Relaxed point defects in AgAlI4 (P-42c)

Each is one defect in a periodic cell, named by the atoms that it adds and removes. Nearby atoms may have rearranged, and its site needn't be the most stable one. Unless it was free, the lattice is the bulk crystal's, which may come from another functional.

Te in place of one I atom (Ag8Al8I31Te, charge -1), relaxed in r2SCAN+rVV10:
48
Lattice="-12.6325 0 0 0 -12.6325 0 -6.3163 -6.3163 11.7538" pbc="T T T"
Ag -0.031 -6.396 0.032
Ag -12.472 -12.468 0.227
I -1.571 -1.758 1.441
I -4.737 -10.88 1.509
Te -10.823 -10.818 1.453
I -7.879 -8.024 1.529
I -11.056 -4.589 1.523
I -4.73 -4.554 1.526
I -7.932 -1.708 1.55
I -1.611 -8.025 1.61
Al -12.487 -9.576 2.802
Al -6.323 -9.471 2.934
Al -12.642 -3.137 2.907
Al -6.329 -3.136 2.928
I -11.058 -14.373 4.343
I -4.717 -14.362 4.33
I -7.905 -10.882 4.35
I -14.216 -10.842 4.32
I -7.912 -4.562 4.34
I -4.742 -8.07 4.371
I -11.049 -8.045 4.382
I -14.238 -4.518 4.351
Ag -12.691 -12.602 5.799
Ag -12.65 -6.319 5.829
Ag -6.325 -12.626 5.858
Ag -6.339 -6.321 5.889
I -14.375 -14.204 7.415
I -8.045 -14.247 7.406
I -10.882 -11.075 7.37
I -4.604 -11.064 7.431
I -14.419 -7.902 7.368
I -8.111 -7.905 7.387
I -10.931 -4.72 7.416
I -4.596 -4.721 7.402
Al -15.801 -12.637 8.848
Al -9.473 -12.646 8.8
Al -15.84 -6.35 8.818
Al -9.506 -6.308 8.822
I -14.361 -17.39 10.163
I -10.884 -14.231 10.223
I -8.045 -11.071 10.21
I -14.363 -11.011 10.214
I -17.295 -7.92 10.181
I -10.939 -7.932 10.198
I -8.073 -17.429 10.264
I -17.121 -14.24 10.317
Ag -12.629 -12.621 11.734
Ag -12.646 -6.315 11.743

Te in place of one I atom (Ag8Al8I31Te, charge +1), loosely relaxed in r2SCAN+rVV10:
48
Lattice="-12.6325 0 0 0 -12.6325 0 -6.3163 -6.3163 11.7538" pbc="T T T"
Ag -12.605 -12.557 0.006
Ag -6.353 -6.361 0.022
Ag -12.563 -6.252 0.047
I -1.769 -1.757 1.265
I -1.366 -8.296 1.429
I -4.71 -10.877 1.526
I -10.982 -4.426 1.544
I -7.838 -1.738 1.512
I -7.956 -8.11 1.551
I -4.731 -4.669 1.599
Te -11.007 -11.54 1.932
Al -12.75 -3.031 2.651
Al -6.284 -9.458 2.949
Al -6.294 -3.176 2.955
Al -12.629 -9.692 3.077
I -11.195 -13.653 3.856
I -4.671 -14.391 4.327
I -11.018 -8.174 4.335
I -4.702 -7.977 4.298
I -7.791 -10.878 4.445
I -7.964 -4.502 4.364
I -14.018 -4.291 4.443
I -14.391 -10.879 4.464
Ag -12.56 -6.382 5.836
Ag -6.256 -12.72 5.925
Ag -6.342 -6.286 5.853
Ag -12.841 -12.4 6.193
I -4.575 -4.675 7.339
I -8.095 -14.281 7.357
I -4.545 -11.08 7.426
I -10.782 -11.048 7.398
I -8.055 -7.922 7.376
I -14.391 -7.829 7.391
I -10.903 -4.729 7.398
I -14.326 -14.282 7.52
Al -9.444 -12.699 8.835
Al -15.873 -6.294 8.797
Al -9.479 -6.348 8.783
Al -15.761 -12.636 8.867
I -17.301 -7.944 10.119
I -10.976 -7.926 10.132
I -8.03 -17.391 10.167
I -8.024 -11.099 10.227
I -14.331 -11.016 10.223
I -14.549 -17.387 10.349
I -17.211 -14.22 10.257
I -10.862 -14.248 10.274
Ag -12.606 -18.901 11.709

Te in place of one I atom (Ag8Al8I31Te, atomic moments summing to 0.6 μB), relaxed in r2SCAN+rVV10:
48
Lattice="-12.6325 0 0 0 -12.6325 0 -6.3163 -6.3163 11.7538" pbc="T T T"
Ag -6.342 -6.357 0.017
Ag -12.595 -12.5 0.119
Ag -12.613 -6.286 0.058
I -1.669 -1.803 1.327
I -4.721 -10.884 1.528
I -1.482 -8.18 1.474
I -7.936 -8.11 1.532
I -7.874 -1.744 1.501
I -4.735 -4.624 1.552
I -11.02 -4.526 1.551
Te -10.916 -11.196 1.73
Al -12.669 -3.059 2.824
Al -6.305 -3.159 2.936
Al -12.563 -9.603 2.956
Al -6.303 -9.475 2.953
I -11.124 -14.053 4.101
I -4.694 -14.365 4.318
I -11.028 -8.066 4.346
I -4.725 -8.014 4.331
I -7.842 -10.876 4.431
I -14.289 -10.827 4.421
I -7.933 -4.526 4.353
I -14.146 -4.424 4.389
Ag -12.624 -6.321 5.82
Ag -6.282 -12.686 5.908
Ag -12.73 -12.575 5.945
Ag -6.343 -6.295 5.866
I -8.049 -14.266 7.411
I -10.852 -11.068 7.394
I -4.538 -11.086 7.421
I -14.395 -7.859 7.394
I -8.075 -7.906 7.386
I -10.909 -4.719 7.397
I -4.59 -4.69 7.371
I -14.331 -14.26 7.471
Al -9.46 -12.67 8.818
Al -15.865 -6.319 8.806
Al -9.488 -6.319 8.798
Al -15.754 -12.65 8.858
I -17.328 -7.917 10.14
I -8.07 -17.387 10.226
I -10.881 -14.24 10.245
I -8.042 -11.075 10.215
I -14.344 -11.026 10.235
I -10.935 -7.915 10.179
I -14.489 -17.383 10.29
I -17.182 -14.221 10.286
Ag -12.622 -18.916 11.723
